Relaxed structures from a DFT study of the asymmetric 38.2° tilt grain boundary about [111], (0 1 -1)/(-5 8 -3) in fcc Ir

They can include metastable forms and reference structures, such as a clean host or a free molecule. Learned potentials proposed many of the starting structures, and made any amorphous part.

A form of the boundary (Ir169), relaxed in r2SCAN:
169
Lattice="6.6597 0 0.0013 -2.2199 10.9879 0.0026 2.3806 0.7991 33.54" pbc="T T T"
Ir 2.221 0.78 0
Ir 0.001 2.355 0.021
Ir 2.22 5.494 0
Ir -0.003 7.059 0.003
Ir 4.436 1.566 1.368
Ir 2.222 3.139 1.354
Ir 0.004 4.71 1.372
Ir 4.441 6.28 1.368
Ir 2.22 7.852 1.352
Ir -0.004 9.418 1.351
Ir 4.439 10.981 1.355
Ir 2.219 0.78 2.718
Ir -0.004 2.349 2.724
Ir 4.441 3.922 2.703
Ir 2.224 5.498 2.719
Ir 0.007 7.067 2.708
Ir 4.44 8.631 2.715
Ir 2.223 10.206 2.735
Ir 4.436 1.57 4.085
Ir 2.218 3.144 4.063
Ir 0 4.703 4.092
Ir 4.448 6.291 4.072
Ir 2.221 7.856 4.05
Ir -0.006 9.413 4.077
Ir 4.442 10.987 4.074
Ir 2.217 0.784 5.44
Ir -0.01 2.332 5.44
Ir 4.459 3.91 5.431
Ir 2.214 5.503 5.423
Ir -0.004 7.063 5.435
Ir 4.431 8.636 5.441
Ir 2.215 10.22 5.444
Ir 2.247 3.127 6.71
Ir -0.006 4.683 6.811
Ir 4.441 6.258 6.775
Ir 2.218 7.833 6.785
Ir -0.003 9.427 6.781
Ir 4.403 10.989 6.813
Ir 4.494 1.599 6.907
Ir 4.396 3.951 8.028
Ir 2.05 0.919 8.082
Ir -0.003 6.993 8.134
Ir 4.416 8.6 8.144
Ir 2.307 5.575 8.207
Ir 2.244 10.21 8.152
Ir 1.166 3.391 8.979
Ir 2.177 7.849 9.383
Ir 5.572 2.185 9.521
Ir 0.07 9.528 9.463
Ir 4.452 10.818 9.506
Ir 5.764 4.966 9.896
Ir 3.451 0.722 10.187
Ir 5.559 7.48 10.387
Ir 3.374 3.356 10.46
Ir 3.377 6.025 10.795
Ir 1.186 1.841 11.051
Ir 3.522 8.897 11.266
Ir 1.205 4.569 11.41
Ir 5.612 0.479 11.71
Ir 1.173 7.289 11.815
Ir 5.62 3.164 12.04
Ir 1.132 9.961 12.1
Ir 5.617 5.845 12.4
Ir 3.391 1.672 12.606
Ir 5.655 8.546 12.793
Ir 3.406 4.392 12.974
Ir -1.027 11.197 13.214
Ir 3.406 7.08 13.36
Ir 1.196 2.913 13.557
Ir 3.42 9.761 13.767
Ir 1.185 5.619 13.939
Ir 5.625 1.48 14.172
Ir 1.199 8.31 14.315
Ir 5.633 4.157 14.552
Ir 1.196 10.99 14.72
Ir 5.643 6.853 14.93
Ir 3.417 2.712 15.129
Ir 5.629 9.543 15.339
Ir 3.411 5.395 15.492
Ir 1.189 1.252 15.69
Ir 3.414 8.077 15.893
Ir 1.192 3.941 16.07
Ir 3.416 10.778 16.295
Ir 1.201 6.612 16.489
Ir 5.634 2.486 16.702
Ir 1.194 9.31 16.838
Ir 5.627 5.185 17.05
Ir 3.412 1.018 17.245
Ir 5.635 7.855 17.47
Ir 3.414 3.719 17.646
Ir 5.638 10.544 17.85
Ir 3.417 6.401 18.047
Ir 1.198 2.253 18.2
Ir 3.41 9.084 18.41
Ir 1.185 4.943 18.61
Ir 5.631 0.806 18.819
Ir 1.194 7.64 18.987
Ir 5.628 3.487 19.224
Ir 1.202 10.316 19.367
Ir 5.642 6.178 19.6
Ir 3.407 2.035 19.772
Ir 5.632 8.883 19.982
Ir 3.421 4.716 20.179
Ir 7.854 0.599 20.326
Ir 3.421 7.405 20.565
Ir 1.172 3.25 20.747
Ir 3.436 10.124 20.934
Ir 1.21 5.951 21.139
Ir 5.695 1.836 21.439
Ir 1.207 8.632 21.499
Ir 5.654 4.507 21.725
Ir 1.215 11.317 21.83
Ir 5.622 7.227 22.129
Ir 3.305 2.9 22.274
Ir 5.641 9.955 22.488
Ir 3.45 5.771 22.744
Ir 3.454 8.441 23.079
Ir 1.268 4.316 23.152
Ir 3.376 11.074 23.353
Ir 1.063 6.831 23.644
Ir 2.376 0.979 24.034
Ir 1.255 9.611 24.019
Ir 6.757 2.268 24.076
Ir 4.65 3.947 24.156
Ir 5.661 8.406 24.561
Ir 4.52 6.221 25.332
Ir 4.583 1.587 25.387
Ir 2.411 3.196 25.395
Ir 6.831 4.803 25.405
Ir 2.431 7.845 25.512
Ir 4.777 10.877 25.457
Ir 2.334 10.197 26.633
Ir 2.424 0.807 26.726
Ir 6.833 7.113 26.728
Ir 6.83 2.369 26.758
Ir 4.609 3.963 26.754
Ir 2.386 5.538 26.764
Ir 4.58 8.669 26.829
Ir 4.612 1.576 28.095
Ir 2.396 3.161 28.099
Ir 6.831 4.733 28.104
Ir 4.613 6.293 28.116
Ir 2.369 7.886 28.108
Ir 6.837 9.464 28.099
Ir 4.61 11.012 28.099
Ir 6.827 7.094 29.447
Ir 2.385 0.809 29.465
Ir 6.834 2.383 29.462
Ir 4.607 3.94 29.489
Ir 2.379 5.506 29.468
Ir 4.609 8.652 29.476
Ir 2.391 10.226 29.454
Ir 4.604 1.59 30.804
Ir 2.387 3.165 30.824
Ir 6.82 4.729 30.831
Ir 4.603 6.299 30.82
Ir 2.386 7.874 30.836
Ir 6.831 9.447 30.815
Ir 4.608 11.016 30.821
Ir 2.388 0.816 32.184
Ir 6.831 2.378 32.188
Ir 4.607 3.945 32.187
Ir 2.386 5.516 32.171
Ir 6.824 7.086 32.167
Ir 4.605 8.657 32.185
Ir 2.391 10.23 32.172
Ir 6.83 4.737 33.536
Ir 6.826 9.441 33.518
Ir 4.606 11.016 33.539

A form of the boundary (Ir152), relaxed in r2SCAN:
152
Lattice="6.6597 0 0.0054 -2.2199 10.9879 -0.0015 0.0226 0.3421 30.2438" pbc="T T T"
Ir 5.552 0.781 0.005
Ir 3.324 2.346 0.018
Ir 1.112 3.929 0.023
Ir -1.11 5.494 0
Ir -1.112 7.848 1.329
Ir 3.329 9.41 1.324
Ir 1.113 1.576 1.402
Ir 5.553 3.141 1.384
Ir 3.332 4.704 1.371
Ir 1.105 6.275 1.358
Ir 1.11 10.99 1.368
Ir 5.554 0.777 2.726
Ir 3.34 2.345 2.735
Ir 1.114 3.925 2.727
Ir 5.543 5.487 2.707
Ir 3.322 7.058 2.671
Ir 1.1 8.648 2.689
Ir -1.105 10.217 2.715
Ir -1.107 7.849 4.032
Ir 3.319 9.401 3.996
Ir 1.111 1.604 4.122
Ir 5.555 3.142 4.115
Ir 3.316 4.683 4.084
Ir 1.113 6.287 4.051
Ir 1.119 11.01 4.126
Ir 5.538 5.489 5.372
Ir 3.319 7.022 5.377
Ir 1.065 8.653 5.408
Ir 5.571 0.799 5.536
Ir 3.363 2.353 5.478
Ir 1.12 3.941 5.484
Ir -1.091 10.224 5.502
Ir 3.336 9.317 6.549
Ir -1.118 7.814 6.714
Ir 1.23 1.726 6.846
Ir 1.11 6.316 6.794
Ir 1.077 11 6.823
Ir 3.338 4.699 6.866
Ir 5.468 3.048 6.97
Ir -0.982 5.501 7.966
Ir 3.161 7.212 7.998
Ir 4.463 10.955 8.042
Ir 1.105 3.987 8.167
Ir 2.094 9.436 8.704
Ir 4.476 1.16 8.873
Ir 0.013 7.813 9.067
Ir 4.402 3.739 9.303
Ir -0.03 10.636 9.432
Ir 2.199 2.282 9.813
Ir 4.47 6.426 9.935
Ir 4.456 9.12 10.03
Ir 2.235 4.961 10.305
Ir -0.005 0.85 10.46
Ir 2.222 7.642 10.622
Ir 0.002 3.536 10.756
Ir 2.246 10.407 11.085
Ir 0.06 6.209 11.247
Ir 4.442 2.087 11.41
Ir 0.008 8.913 11.56
Ir 4.48 4.736 11.863
Ir 2.221 0.626 11.997
Ir 4.465 7.469 12.278
Ir 2.236 3.299 12.399
Ir 4.468 10.155 12.605
Ir 2.249 5.992 12.807
Ir 0.01 1.863 12.962
Ir 2.24 8.702 13.185
Ir 0.025 4.53 13.361
Ir 4.459 0.404 13.58
Ir 0.03 7.249 13.75
Ir 4.472 3.077 13.988
Ir 0.029 9.931 14.116
Ir 4.466 5.782 14.378
Ir 2.243 1.626 14.521
Ir 4.464 8.486 14.737
Ir 2.239 4.31 14.925
Ir 0.024 0.171 15.122
Ir 2.248 7.021 15.319
Ir 0.023 2.845 15.507
Ir 2.244 9.705 15.722
Ir 0.021 5.548 15.866
Ir 4.458 1.4 16.127
Ir 0.015 8.254 16.256
Ir 4.457 4.082 16.494
Ir 0.028 10.927 16.664
Ir 4.462 6.8 16.883
Ir 2.247 2.629 17.059
Ir 4.477 9.468 17.282
Ir 2.238 5.338 17.437
Ir 0.019 1.176 17.639
Ir 2.251 8.031 17.844
Ir 0.022 3.862 17.966
Ir 2.266 10.705 18.247
Ir 0.007 6.595 18.381
Ir 4.479 2.417 18.683
Ir 0.045 9.244 18.834
Ir 4.427 5.122 18.996
Ir 2.241 0.924 19.159
Ir 4.485 7.794 19.488
Ir 2.265 3.689 19.622
Ir 4.492 10.481 19.784
Ir 2.252 6.37 19.939
Ir 0.031 2.21 20.214
Ir 0.017 4.905 20.309
Ir 2.288 9.049 20.43
Ir 4.517 0.695 20.812
Ir 0.085 7.591 20.94
Ir 4.474 3.518 21.176
Ir 0.011 10.17 21.37
Ir 2.393 1.895 21.54
Ir 3.382 7.344 22.076
Ir 0.024 0.375 22.202
Ir 1.326 4.119 22.246
Ir 5.469 5.83 22.278
Ir -0.981 8.282 23.274
Ir 3.41 0.331 23.421
Ir 3.377 5.014 23.449
Ir 1.149 6.632 23.378
Ir 3.257 9.604 23.398
Ir 5.605 3.516 23.53
Ir 1.151 2.014 23.694
Ir 5.578 1.107 24.742
Ir -1.084 10.532 24.708
Ir 3.422 2.678 24.836
Ir 3.367 7.39 24.759
Ir 1.124 8.978 24.766
Ir 1.168 4.309 24.866
Ir -1.051 5.842 24.872
Ir 3.368 0.321 26.118
Ir -1.068 8.189 26.128
Ir 3.376 9.726 26.122
Ir 1.168 1.929 26.248
Ir 5.594 3.482 26.212
Ir 3.374 5.044 26.193
Ir 1.171 6.647 26.16
Ir 5.592 1.114 27.529
Ir -1.056 5.844 27.537
Ir 3.373 7.406 27.517
Ir 1.147 8.986 27.509
Ir -1.067 10.554 27.518
Ir 3.387 2.683 27.555
Ir 1.165 4.273 27.572
Ir 3.374 9.755 28.842
Ir 3.377 0.34 28.876
Ir 1.158 1.921 28.92
Ir 5.599 3.483 28.915
Ir 3.382 5.056 28.886
Ir 1.155 6.626 28.873
Ir -1.066 8.19 28.859
Ir 3.375 7.402 30.221
Ir 1.163 8.984 30.225
Ir -1.065 10.55 30.239
